Relaxed crystal structures

TlPd3Se5 (P31m), relaxed in r2SCAN:
{"group": "P31m", "cell": {"a": 6.495, "c": 5.323}, "sites": [["Pd", "3c", 0.329, 0, 0], ["Tl", "1a", 0, 0, 0.3535], ["Se", "2b", "1/3", "2/3", 0.2412], ["Se", "3c", 0.6851, 0, 0.7522]]}
